Relaxed structures: LiSb3O4Cl2

In LiSb3O4Cl2, every Cl atom was replaced by F or Br. Each began in the structure of LiSb3O4Cl2, and the atoms and the lattice relaxed within its symmetry.

LiSb3O4Cl2 (Amm2), relaxed in PBEsol (our DFT code):
{"group": "Amm2", "cell": {"a": 5.282, "b": 5.292, "c": 11.557}, "sites": [["Cl", "2a", 0, 0, 0.3043], ["Cl", "2b", 0.5, 0, 0.8171], ["Li", "2a", 0, 0, 0.0001], ["O", "8f", 0.2546, 0.2443, 0.565], ["Sb", "2a", 0, 0, 0.6608], ["Sb", "2b", 0.5, 0, 0.1587], ["Sb", "2b", 0.5, 0, 0.4691]]}

LiSb3O4Cl2 (Amm2), relaxed in r2SCAN+D4 (our DFT code):
{"group": "Amm2", "cell": {"a": 5.279, "b": 5.29, "c": 11.651}, "sites": [["Cl", "2a", 0, 0, 0.3105], ["Cl", "2b", 0.5, 0, 0.8217], ["Li", "2a", 0, 0, 0.9954], ["O", "8f", 0.2553, 0.2436, 0.5651], ["Sb", "2a", 0, 0, 0.6577], ["Sb", "2b", 0.5, 0, 0.1556], ["Sb", "2b", 0.5, 0, 0.4689]]}

LiSb3O4Cl2 (Amm2), relaxed in B1WC (VASP):
{"group": "Amm2", "cell": {"a": 5.246, "b": 5.255, "c": 11.497}, "sites": [["Cl", "2a", 0, 0, 0.3063], ["Cl", "2b", 0.5, 0, 0.8183], ["Li", "2a", 0, 0, 0.9975], ["O", "8f", 0.2556, 0.2434, 0.5654], ["Sb", "2a", 0, 0, 0.6601], ["Sb", "2b", 0.5, 0, 0.1582], ["Sb", "2b", 0.5, 0, 0.4683]]}

LiSb3O4F2 (Amm2), unstable to distortion according to a learned potential, relaxed in PBEsol (our DFT code) (doubtful: two programs disagree under PBEsol):
{"group": "Amm2", "cell": {"a": 5.158, "b": 5.164, "c": 11.678}, "sites": [["F", "2a", 0, 0, 0.2448], ["F", "2b", 0.5, 0, 0.7623], ["Li", "2a", 0, 0, 0.0308], ["O", "8f", 0.2538, 0.2445, 0.5736], ["Sb", "2a", 0, 0, 0.6767], ["Sb", "2b", 0.5, 0, 0.1755], ["Sb", "2b", 0.5, 0, 0.4856]]}

LiSb3O4F2 (Amm2), unstable to distortion according to a learned potential, relaxed in r2SCAN+D4 (our DFT code):
{"group": "Amm2", "cell": {"a": 5.145, "b": 5.159, "c": 11.411}, "sites": [["F", "2a", 0, 0, 0.2505], ["F", "2b", 0.5, 0, 0.7693], ["Li", "2a", 0, 0, 0.0241], ["O", "8f", 0.2538, 0.2436, 0.573], ["Sb", "2a", 0, 0, 0.6775], ["Sb", "2b", 0.5, 0, 0.1746], ["Sb", "2b", 0.5, 0, 0.4824]]}

LiSb3O4F2 (Amm2), unstable to distortion according to a learned potential, relaxed in B1WC (VASP):
{"group": "Amm2", "cell": {"a": 5.123, "b": 5.13, "c": 11.659}, "sites": [["F", "2a", 0, 0, 0.2429], ["F", "2b", 0.5, 0, 0.7607], ["Li", "2a", 0, 0, 0.0312], ["O", "8f", 0.2546, 0.2437, 0.5744], ["Sb", "2a", 0, 0, 0.6765], ["Sb", "2b", 0.5, 0, 0.1755], ["Sb", "2b", 0.5, 0, 0.4859]]}

LiSb3O4Br2 (Amm2), relaxed in PBEsol (our DFT code):
{"group": "Amm2", "cell": {"a": 5.33, "b": 5.339, "c": 12.052}, "sites": [["Br", "2a", 0, 0, 0.3069], ["Br", "2b", 0.5, 0, 0.8176], ["Li", "2a", 0, 0, 0.0034], ["O", "8f", 0.2551, 0.2443, 0.5649], ["Sb", "2a", 0, 0, 0.6555], ["Sb", "2b", 0.5, 0, 0.154], ["Sb", "2b", 0.5, 0, 0.4733]]}

LiSb3O4Br2 (Amm2), relaxed in r2SCAN+D4 (our DFT code):
{"group": "Amm2", "cell": {"a": 5.327, "b": 5.337, "c": 12.186}, "sites": [["Br", "2a", 0, 0, 0.3112], ["Br", "2b", 0.5, 0, 0.8211], ["Li", "2a", 0, 0, 0.9997], ["O", "8f", 0.2559, 0.2435, 0.5651], ["Sb", "2a", 0, 0, 0.6528], ["Sb", "2b", 0.5, 0, 0.1513], ["Sb", "2b", 0.5, 0, 0.4737]]}

LiSb3O4Br2 (Amm2), relaxed in B1WC (VASP):
{"group": "Amm2", "cell": {"a": 5.293, "b": 5.302, "c": 11.99}, "sites": [["Br", "2a", 0, 0, 0.3087], ["Br", "2b", 0.5, 0, 0.8186], ["Li", "2a", 0, 0, 0.0009], ["O", "8f", 0.2562, 0.2433, 0.5652], ["Sb", "2a", 0, 0, 0.6549], ["Sb", "2b", 0.5, 0, 0.1536], ["Sb", "2b", 0.5, 0, 0.4726]]}

LiSb3O4Br2 (Amm2), held on the lattice of LiSb3O4Cl2, relaxed in HSE06 (our DFT code):
{"group": "Amm2", "cell": {"a": 5.282, "b": 5.292, "c": 11.826}, "sites": [["Br", "2a", 0, 0, 0.3125], ["Br", "2b", 0.5, 0, 0.8202], ["Li", "2a", 0, 0, 0.9998], ["O", "8f", 0.2559, 0.2436, 0.5648], ["Sb", "2a", 0, 0, 0.6546], ["Sb", "2b", 0.5, 0, 0.1531], ["Sb", "2b", 0.5, 0, 0.4708]]}

LiSb3O4Br2 (Amm2), held on the lattice of LiSb3O4Cl2, relaxed in PBEsol (our DFT code):
{"group": "Amm2", "cell": {"a": 5.282, "b": 5.292, "c": 11.557}, "sites": [["Br", "2a", 0, 0, 0.3131], ["Br", "2b", 0.5, 0, 0.8202], ["Li", "2a", 0, 0, 0.9985], ["O", "8f", 0.254, 0.2455, 0.5641], ["Sb", "2a", 0, 0, 0.658], ["Sb", "2b", 0.5, 0, 0.1562], ["Sb", "2b", 0.5, 0, 0.468]]}

LiSb3O4Br2 (Amm2), held on the lattice of LiSb3O4Cl2, relaxed in r2SCAN+D4 (our DFT code):
{"group": "Amm2", "cell": {"a": 5.278, "b": 5.29, "c": 11.649}, "sites": [["Br", "2a", 0, 0, 0.3158], ["Br", "2b", 0.5, 0, 0.8225], ["Li", "2a", 0, 0, 0.9962], ["O", "8f", 0.2548, 0.2446, 0.5644], ["Sb", "2a", 0, 0, 0.6557], ["Sb", "2b", 0.5, 0, 0.1538], ["Sb", "2b", 0.5, 0, 0.4687]]}

LiSb3O4Br2 (Amm2), held on the lattice of LiSb3O4Cl2, relaxed in B1WC (VASP):
{"group": "Amm2", "cell": {"a": 5.246, "b": 5.255, "c": 11.495}, "sites": [["Br", "2a", 0, 0, 0.3142], ["Br", "2b", 0.5, 0, 0.8209], ["Li", "2a", 0, 0, 0.9964], ["O", "8f", 0.255, 0.2445, 0.5645], ["Sb", "2a", 0, 0, 0.6575], ["Sb", "2b", 0.5, 0, 0.1559], ["Sb", "2b", 0.5, 0, 0.4674]]}
